Relaxed surfaces of Gd2Ti2S2O5 (I4/mmm)

Miller indices refer to the conventional cell with roughly a = 3.8 Å, c = 22.9 Å. A slab's termination, or an adsorbate's site, needn't be the most stable one. Unless it was free, the lattice is the bulk crystal's, which may come from another functional.

A (001) slab (4 Gd, 10 O, 4 S and 4 Ti atoms), relaxed in r2SCAN:
22
Lattice="3.7945 0 0 0 7.589 0 0 0 24.7969" pbc="T T F"
S 0 0 7.653
S 0 3.794 7.653
Gd 1.897 1.897 8.606
Gd 1.897 5.692 8.606
O 1.897 0 10.148
O 0 1.897 10.148
O 1.897 3.795 10.148
O 0 5.692 10.148
Ti 0 0 10.599
Ti 0 3.795 10.599
O 0 0 12.398
O 0 3.795 12.398
Ti 0 0 14.198
Ti 0 3.794 14.198
O 1.897 0 14.649
O 0 1.897 14.649
O 1.897 3.794 14.649
O 0 5.692 14.649
Gd 1.897 1.897 16.191
Gd 1.897 5.692 16.191
S 0 0 17.144
S 0 3.795 17.144

A (101) slab (8 Gd, 20 O, 8 S and 8 Ti atoms), relaxed in r2SCAN:
44
Lattice="3.7945 0 0 1.8973 11.6867 0 0 0 29.6226" pbc="T T F"
O 1.897 8.75 7.844
Gd 3.794 7.483 8.23
S 3.795 4.576 8.276
O 1.897 2.062 8.736
Ti 3.795 1.806 8.972
O 1.897 11.622 8.965
Ti 1.897 9.881 9.378
O 3.794 9.38 9.595
S 1.897 6.923 10.147
Gd 1.897 4.092 10.264
O 3.795 2.477 10.636
O 1.897 9.783 11.419
Gd 3.794 8.256 11.755
S 3.795 5.149 12.15
O 1.897 2.809 12.538
Ti 3.794 2.436 12.691
O 3.794 0.63 12.909
Ti 1.897 10.561 13.173
O 3.794 10.083 13.318
S 1.897 7.65 13.729
Gd 1.897 4.684 14.165
O 3.795 3.126 14.45
O 1.897 10.409 15.173
Gd 3.794 8.851 15.458
S 3.794 5.884 15.894
O 1.897 3.451 16.304
Ti 3.794 2.974 16.449
O 3.795 1.218 16.714
Ti 1.897 11.099 16.931
O 3.794 10.726 17.084
S 1.897 8.386 17.473
Gd 1.897 5.278 17.868
O 3.795 3.752 18.203
O 1.897 11.058 18.987
Gd 3.794 9.443 19.359
S 3.795 6.612 19.476
O 1.897 4.155 20.028
Ti 3.794 3.654 20.244
Ti 3.795 0.042 20.651
O 3.794 1.912 20.657
O 3.794 11.473 20.887
S 1.897 8.959 21.347
Gd 1.897 6.052 21.393
O 3.795 4.785 21.778

A (211) slab (16 Gd, 40 O, 16 S and 16 Ti atoms), relaxed in r2SCAN:
88
Lattice="8.4848 0 0 -2.5454 11.5629 0 0 0 30.2796" pbc="T T F"
O -1.515 9.424 7.751
S -0.683 3.538 7.943
Gd -0.17 8.092 8.605
O 4.297 9.266 8.585
O 8.254 0.206 8.993
Ti 5.842 9.915 9.06
Ti 0.058 1.912 9.325
S 6.023 6.805 9.44
O 1.577 9.26 9.404
Gd 6.037 4.149 9.923
O 1.703 2.285 10.017
Gd 3.452 8.065 10.162
O -0.862 9.42 10.289
S 3.423 4.542 10.359
O 3.486 0.24 10.778
O 7.623 2.55 10.804
Ti 0.862 9.993 10.902
Ti 3.326 2.032 10.985
S 0.893 6.845 11.049
O 5.111 9.47 11.075
O 5.13 2.492 11.527
Gd 0.909 4.068 11.563
Gd -1.68 7.951 11.926
O 2.557 9.515 11.874
S 6.836 5.009 12.329
O 2.571 2.519 12.546
O 6.807 0.294 12.583
Ti 6.772 2.079 12.554
Ti 4.277 10.041 12.613
O 0.027 9.538 12.747
S 4.242 7.103 12.845
Gd 4.261 4.198 13.216
O 0.016 2.591 13.324
Gd 1.705 8.042 13.603
O 5.946 9.62 13.606
S 1.714 5.086 13.985
O 5.913 2.67 14.125
O 1.699 0.364 14.331
Ti 1.667 2.16 14.319
Ti -0.818 10.115 14.335
O 3.399 9.658 14.402
S -0.839 7.238 14.599
Gd -0.845 4.268 14.944
O 3.378 2.717 15.018
Gd 5.087 8.166 15.335
O 0.865 9.717 15.261
S 5.082 5.196 15.68
O 5.089 0.507 15.949
Ti 5.06 2.32 15.944
O 0.843 2.776 15.878
Ti 2.575 10.275 15.961
O -1.67 9.764 16.155
S 2.528 7.349 16.295
O 6.781 2.815 16.674
Gd 2.537 4.393 16.676
O 4.226 9.844 16.956
Gd -0.019 8.236 17.064
S 0 5.332 17.435
O 4.215 2.896 17.533
O -0.019 0.577 17.697
Ti -0.035 2.393 17.666
O 1.672 9.916 17.733
Ti 5.955 10.355 17.725
S 5.891 7.426 17.951
O 1.686 2.92 18.406
Gd 5.922 4.483 18.354
Gd 3.333 8.366 18.717
O -0.887 9.942 18.753
O 7.616 2.965 19.204
S 3.349 5.59 19.231
Ti 0.916 10.402 19.294
Ti 3.38 2.442 19.377
O 3.302 0.632 19.502
O 5.104 9.884 19.476
S 0.819 7.893 19.921
O 5.104 3.014 19.99
Gd 0.79 4.369 20.117
O 2.539 10.149 20.263
Gd -1.795 8.285 20.357
S 6.704 5.63 20.84
O 2.666 3.175 20.875
Ti 4.184 10.523 20.955
Ti 6.885 2.519 21.22
O 7.019 0.665 21.287
O -0.054 3.168 21.695
Gd 4.412 4.342 21.675
S 4.925 8.897 22.336
O 5.758 3.01 22.528

A (110) slab (16 Gd, 40 O, 16 S and 16 Ti atoms), relaxed in r2SCAN:
88
Lattice="10.7325 0 0 -2.6831 11.5317 0 0 0 26.1125" pbc="T T F"
O 3.788 2.229 7.989
O 9.154 2.229 7.989
O -1.101 9.305 7.991
O 4.265 9.305 7.991
S 0.071 4.577 8.847
S 5.438 4.577 8.847
S 2.613 6.958 8.846
S 7.979 6.958 8.846
O -0.001 0 8.961
O 5.365 0 8.961
Ti -0.313 1.794 9.096
Ti 5.053 1.794 9.096
Gd 2.735 3.899 9.066
Gd 8.101 3.899 9.066
Gd -0.05 7.633 9.067
Gd 5.316 7.633 9.067
Ti 2.997 9.737 9.096
Ti 8.363 9.737 9.096
O 1.418 2.291 10.25
O 6.784 2.291 10.25
O 1.266 9.241 10.253
O 6.632 9.241 10.253
O 4.055 2.292 10.564
O 9.422 2.292 10.564
O -1.372 9.241 10.565
O 3.994 9.241 10.565
O 2.683 0 11.725
O 8.05 0 11.725
Ti 2.542 1.794 11.708
Ti 7.908 1.794 11.708
Gd 0.013 3.867 11.696
Gd 5.379 3.867 11.696
S 2.698 4.754 11.692
S 8.064 4.754 11.692
S -0.014 6.778 11.693
S 5.352 6.778 11.693
Gd 2.67 7.665 11.697
Gd 8.037 7.665 11.697
Ti 0.142 9.738 11.708
Ti 5.508 9.738 11.708
O 1.237 2.3 12.962
O 6.603 2.301 12.962
O 1.446 9.231 12.964
O 6.813 9.231 12.964
O 3.92 2.301 13.149
O 9.286 2.301 13.149
O -1.237 9.231 13.15
O 4.13 9.231 13.15
O 0 0 14.387
O 5.366 0 14.387
Ti -0.142 1.794 14.404
Ti 5.224 1.794 14.404
Gd 2.696 3.866 14.415
Gd 8.062 3.866 14.415
S 0.014 4.754 14.419
S 5.381 4.754 14.419
S 2.668 6.777 14.42
S 8.035 6.777 14.42
Gd -0.013 7.664 14.417
Gd 5.353 7.664 14.417
Ti 2.825 9.738 14.405
Ti 8.191 9.738 14.405
O 1.372 2.291 15.547
O 6.739 2.291 15.547
O 1.311 9.24 15.549
O 6.677 9.24 15.549
O 4.1 2.29 15.86
O 9.466 2.29 15.86
O -1.418 9.241 15.862
O 3.949 9.241 15.862
Ti 2.369 1.795 17.017
Ti 7.735 1.795 17.017
Gd 0.05 3.899 17.046
Gd 5.417 3.899 17.046
Gd 2.631 7.632 17.047
Gd 7.997 7.632 17.047
Ti 0.313 9.737 17.017
Ti 5.679 9.737 17.017
O 2.684 0 17.151
O 8.05 0 17.151
S 2.754 4.573 17.267
S 8.12 4.573 17.267
S -0.071 6.954 17.266
S 5.295 6.954 17.266
O 1.101 2.227 18.122
O 6.467 2.227 18.122
O 1.579 9.303 18.124
O 6.945 9.303 18.124

A (211) slab (16 Gd, 40 O, 16 S and 16 Ti atoms), relaxed in r2SCAN:
88
Lattice="8.4848 0 0 -2.5454 11.5629 0 0 0 28.5872" pbc="T T F"
S -0.204 4.001 7.528
O 4.661 9.144 7.734
Gd 0.004 7.408 8.041
O 8.443 0.16 8.055
O 4.538 2.222 8.35
Ti 0.154 1.904 8.506
O 1.635 8.877 8.508
S 6.033 6.643 8.604
Ti 5.85 9.974 8.63
Gd 5.902 3.89 9.023
O -0.877 9.223 9.071
O 1.738 2.162 9.239
Gd 3.547 7.891 9.363
Ti 3.606 1.872 9.745
S 3.383 4.813 9.682
O 0.976 11.56 9.838
O 7.587 2.302 9.936
Ti 0.928 9.807 10.006
O 5.126 9.47 10.268
S 0.836 6.778 10.394
Gd 0.952 3.95 10.683
O 5.104 2.45 10.875
O 2.563 9.427 10.977
Gd -1.713 7.854 11.147
S 6.822 4.878 11.44
O 2.583 2.542 11.704
O -0.042 9.472 11.747
O 6.751 0.243 11.836
Ti 6.744 2.046 11.766
Ti 4.212 10.018 11.95
S 4.25 7.104 12.034
Gd 4.232 4.142 12.345
O 0.017 2.55 12.484
O 5.925 9.591 12.732
Gd 1.695 8.032 12.818
S 1.703 5.088 13.144
Ti 1.753 2.145 13.286
O 1.742 0.336 13.366
O 5.946 2.626 13.381
Ti -0.814 10.113 13.453
O 3.369 9.645 13.574
S -0.854 7.226 13.752
Gd -0.836 4.262 14.054
O 3.396 2.709 14.252
O 0.847 9.726 14.335
Gd 5.078 8.172 14.533
S 5.097 5.209 14.835
O 0.874 2.789 15.013
Ti 5.057 2.322 15.135
O 5.046 0.536 15.221
O -1.703 9.809 15.207
Ti 2.49 10.289 15.301
S 2.54 7.347 15.443
Gd 2.547 4.402 15.769
O 6.802 2.843 15.855
O 4.225 9.884 16.103
Gd 0.011 8.292 16.242
Ti 0.03 2.417 16.638
S -0.008 5.33 16.553
O 0.037 0.629 16.752
O 4.284 2.962 16.84
Ti 5.983 10.389 16.821
O 1.659 9.892 16.883
S 5.905 7.557 17.147
Gd 5.955 4.581 17.44
O 1.679 3.008 17.61
O -0.862 9.985 17.712
Gd 3.29 8.485 17.904
S 3.406 5.657 18.193
O 7.601 2.965 18.319
Ti 3.314 2.627 18.581
O 3.266 0.874 18.75
O 5.14 10.132 18.651
Ti 0.636 10.562 18.842
S 0.86 7.621 18.906
Gd 0.695 4.543 19.224
O 2.504 10.273 19.348
O 5.119 3.212 19.516
Gd -1.66 8.544 19.564
Ti 6.877 2.461 19.957
S 6.694 5.792 19.983
O 2.607 3.558 20.079
Ti 4.089 10.531 20.081
O -0.296 10.213 20.237
O 6.83 0.711 20.533
Gd 4.238 5.026 20.546
O -0.419 3.291 20.854
S 4.447 8.433 21.059

A (301) slab (20 Gd, 50 O, 20 S and 20 Ti atoms), relaxed in r2SCAN:
110
Lattice="3.7945 0 0 1.8973 34.647 0 0 0 27.7617" pbc="T T F"
O 1.897 14.169 7.848
S 3.795 18.316 7.827
O 1.897 20.864 8.013
Gd 3.795 15.479 8.077
O 3.794 23.006 8.076
Ti 3.795 21.18 8.218
O 1.897 25.168 8.183
S 3.794 27.777 8.277
Ti 3.794 24.797 8.366
O 1.897 31.883 8.741
Gd 3.794 30.541 8.826
O 3.794 2.577 9.05
S 1.897 6.721 9.045
O 3.794 9.298 9.248
Gd 1.897 3.892 9.308
O 1.897 11.448 9.286
Ti 1.897 9.617 9.463
Ti 1.897 13.241 9.509
O 3.795 13.738 9.655
Gd 1.897 19.039 9.754
S 1.897 16.222 9.931
O 3.795 20.675 9.948
O 3.794 25.158 10.131
Gd 1.897 26.818 10.095
O 1.897 34.473 10.408
Ti 1.897 32.635 10.476
S 1.897 29.623 10.591
O 3.794 32.151 10.57
Ti 3.794 1.619 10.676
O 1.897 2.108 10.856
Gd 3.794 7.454 10.959
S 3.794 4.608 11.165
O 1.897 9.095 11.182
O 1.897 13.541 11.518
Gd 3.795 15.093 11.663
S 3.795 18.205 11.759
O 1.897 20.599 11.871
Ti 3.794 21.015 11.934
O 3.794 22.817 11.944
Ti 3.794 24.614 12.075
O 1.897 25.034 12.05
S 3.794 27.43 12.177
Gd 3.794 30.565 12.427
O 1.897 32.124 12.44
O 3.795 1.91 12.711
Gd 1.897 3.476 12.912
S 1.897 6.586 12.946
O 3.795 8.972 13.098
Ti 1.897 9.388 13.226
O 1.897 11.181 13.27
Ti 1.897 12.967 13.382
O 3.795 13.441 13.417
S 1.897 15.914 13.557
Gd 1.897 18.913 13.713
O 3.795 20.514 13.79
O 3.794 24.92 13.971
Gd 1.897 26.521 14.049
S 1.897 29.52 14.204
O 3.794 31.993 14.345
Ti 1.897 32.467 14.38
Ti 3.795 1.4 14.536
O 1.897 34.253 14.492
O 1.897 1.815 14.664
S 3.794 4.201 14.816
Gd 3.795 7.311 14.85
O 1.897 8.877 15.051
O 1.897 13.31 15.322
Gd 3.795 14.869 15.335
S 3.795 18.004 15.585
O 1.897 20.4 15.711
Ti 3.795 20.82 15.687
O 3.795 22.617 15.818
Ti 3.795 24.419 15.828
O 1.897 24.836 15.891
S 3.794 27.229 16.003
Gd 3.794 30.341 16.099
O 1.897 31.893 16.244
O 3.795 1.693 16.579
S 1.897 6.179 16.597
Gd 1.897 3.333 16.803
O 3.795 8.679 16.906
Ti 1.897 9.168 17.086
O 3.795 13.283 17.192
S 1.897 15.811 17.171
Ti 1.897 12.799 17.285
O 1.897 10.961 17.354
O 3.795 20.276 17.63
Gd 1.897 18.616 17.667
O 3.794 24.759 17.813
S 1.897 29.212 17.831
Gd 1.897 26.395 18.008
O 3.794 31.696 18.107
Ti 3.795 1.17 18.298
Ti 1.897 32.193 18.253
O 1.897 1.489 18.513
Gd 3.795 6.896 18.454
O 1.897 33.986 18.475
S 3.795 4.066 18.717
O 1.897 8.21 18.712
Gd 3.795 14.894 18.936
O 1.897 13.551 19.021
Ti 3.795 20.637 19.396
S 3.795 17.657 19.484
Ti 3.795 24.254 19.544
O 1.897 20.267 19.579
O 3.795 22.429 19.686
O 1.897 24.57 19.749
Gd 3.794 29.955 19.684
S 3.794 27.119 19.935
O 1.897 31.265 19.913

A (321) slab (20 Gd, 50 O, 20 S and 20 Ti atoms), relaxed in r2SCAN:
110
Lattice="11.8397 0 0 3.0402 13.3392 0 0 0 27.7896" pbc="T T F"
O 4.91 12.201 8.002
O 11.654 10.442 8.204
S 9.458 12.514 8.854
O 3.756 7.12 9.031
Gd 6.76 12.998 8.993
O 14.304 11.158 9.129
S 6.727 10.257 9.222
Ti 12.545 11.552 9.21
O 10.53 5.206 9.261
Ti 4.286 11.235 9.299
Gd 9.862 9.856 9.427
S 8.471 7.371 9.807
O 2.772 1.56 9.946
O 9.478 0.052 10.006
Gd 5.642 7.899 9.986
S 5.562 5.093 10.248
O 13.121 6.11 10.158
Ti 11.34 6.402 10.24
Ti 3.116 6.143 10.307
Gd 8.724 4.674 10.482
O 4.953 12.412 10.58
O 11.671 10.925 10.731
S 7.427 2.215 10.816
O 11.17 8.33 10.9
O 4.341 9.74 10.868
Gd 4.417 2.742 11.089
O 11.873 1.203 11.201
Ti 10.038 1.299 11.218
Ti 1.795 0.86 11.372
Gd 10.442 12.807 11.448
S 4.632 0.006 11.617
O 3.733 7.261 11.635
O 3.147 4.6 11.836
O 10.512 5.78 11.774
O 9.968 3.185 11.961
S 9.028 10.382 12.035
Gd 6.164 11.005 12.049
Ti 11.874 9.611 12.19
O 13.647 9.332 12.309
Ti 3.585 9.039 12.428
O 2.575 2.14 12.542
Gd 9.271 7.637 12.563
S 6.43 8.244 12.59
O 9.334 0.531 12.683
S 7.821 5.248 13.049
Gd 4.965 5.875 13.077
O 4.972 13.001 13.112
O 12.458 4.186 13.329
Ti 10.694 4.472 13.25
O 11.735 11.304 13.324
Ti 2.401 3.908 13.4
O 4.365 10.415 13.468
Gd 8.103 2.487 13.586
O 11.101 8.694 13.626
S 5.216 3.11 13.65
S 6.624 0.128 14.139
Gd 3.736 0.751 14.204
O 3.779 7.883 14.164
O 10.515 6.162 14.321
Ti 12.479 12.669 14.39
O 3.145 5.273 14.465
Ti 4.186 12.105 14.539
O 14.261 12.392 14.46
O 9.908 3.576 14.677
Gd 9.915 10.702 14.712
S 7.059 11.329 14.741
O 2.506 2.707 15.106
O 9.265 1.098 15.247
S 8.45 8.333 15.199
Gd 5.609 8.941 15.226
Ti 11.295 7.538 15.361
O 13.073 7.246 15.481
Ti 3.006 6.967 15.6
Gd 8.716 5.573 15.74
O 1.871 0.053 15.829
S 5.852 6.195 15.754
O 4.368 10.797 16.015
O 11.733 11.977 15.954
S 7.207 3.233 16.173
O 11.147 9.317 16.155
Gd 4.438 3.771 16.341
Ti 10.045 2.378 16.418
Ti 1.802 1.939 16.572
O 11.806 2.035 16.589
Gd 7.423 0.496 16.701
O 10.539 6.837 16.921
O 3.709 8.248 16.89
S 4.413 1.024 16.974
O 3.209 5.653 17.059
O 9.927 4.165 17.21
Gd 6.156 11.904 17.308
Ti 3.54 10.175 17.55
Ti 11.764 10.435 17.483
S 9.318 11.484 17.541
O 13.599 10.467 17.632
O 9.068 1.678 17.843
O 2.362 3.186 17.784
Gd 9.238 8.678 17.803
S 6.409 9.207 17.983
Gd 5.018 6.721 18.363
Ti 10.594 5.342 18.491
O 4.35 11.372 18.529
Ti 2.335 5.025 18.58
S 8.153 6.321 18.568
O 12.415 5.419 18.661
Gd 8.12 3.579 18.797
O 11.124 9.457 18.759
S 5.422 4.063 18.936
O 3.226 6.136 19.586
O 9.97 4.377 19.788

A (215) slab (16 Gd, 40 O, 16 S and 16 Ti atoms), relaxed in r2SCAN:
88
Lattice="8.4848 0 0 4.2424 12.2873 0 0 0 29.6821" pbc="T T F"
O 7.47 2.395 7.719
O 5.661 9.75 8.548
Ti 8.478 1.596 8.934
Gd 6.054 3.622 8.903
S 3.519 4.488 9.024
O 12.544 12.101 9.119
S 9.354 7.168 9.177
O 1.661 2.308 9.304
Gd 7.021 8.411 9.755
Ti 4.672 10.46 9.764
O 7.661 2.668 10.237
O 8.519 10.111 10.185
Ti 3.236 2.374 10.35
Gd 9.399 4.645 10.293
S 6.758 5.607 10.563
S 4.263 8.103 10.621
O 3.538 0.61 10.682
O 5.14 2.874 10.848
O 6.014 10.606 11.011
Gd 10.165 8.876 11.287
Ti 7.796 11.233 11.396
O 11.814 10.736 11.578
O 2.515 3.319 11.692
Gd 4.284 5.054 11.867
Ti 6.8 2.799 11.981
S 10.249 6.192 12.349
O 8.479 3.671 12.465
S 7.64 8.37 12.502
O 9.339 11.046 12.516
O 6.848 1.151 12.593
Gd 5.118 9.554 12.947
Ti 11.096 11.637 12.981
O 5.929 3.952 13.205
O 6.839 11.343 13.313
Ti 1.646 3.474 13.529
Gd 7.632 5.671 13.515
S 5.07 6.783 13.932
O 3.392 4.165 14
S 11.03 9.043 14.04
O 1.652 1.759 14.082
O 4.27 11.564 14.053
Ti 1.737 0.032 14.626
Gd 8.483 10.142 14.572
O 9.33 4.529 14.81
O 10.185 11.859 14.872
Ti 5.051 4.069 15.056
Gd 2.547 6.247 15.11
O 5.136 2.343 15.6
O 6.76 4.825 15.629
S 8.485 7.346 15.642
O 7.638 12.224 15.682
S 5.961 9.606 15.751
Ti 5.142 0.628 16.153
Gd 11.883 10.718 16.167
O 4.191 5.046 16.369
O 0.859 0.149 16.477
Ti 8.419 4.752 16.701
Gd 5.913 6.835 16.735
O 8.424 2.95 17.089
O 6.793 0.43 17.217
O 10.176 5.342 17.166
S 3.39 8.019 17.18
S 9.266 10.197 17.333
Ti 8.473 1.303 17.701
Gd 6.747 11.335 17.815
O 4.273 0.783 17.99
O 7.701 5.653 18.104
Ti 3.234 5.156 18.286
Gd 9.35 7.513 18.395
O 5.016 5.783 18.671
O 1.648 1.227 18.834
O 3.25 3.491 19
S 6.767 8.286 19.061
S 4.272 10.782 19.119
Ti 3.552 1.727 19.332
O 7.611 1.433 19.445
Gd 10.116 11.744 19.389
O 2.511 6.277 19.497
Ti 6.358 5.929 19.918
Gd 4.009 7.978 19.927
O 5.126 1.793 20.378
S 10.161 9.221 20.505
O 6.971 4.288 20.563
Ti 6.795 2.505 20.748
S 7.511 11.9 20.658
Gd 0.734 0.479 20.779
O 5.369 6.639 21.134
O 7.803 1.706 21.963
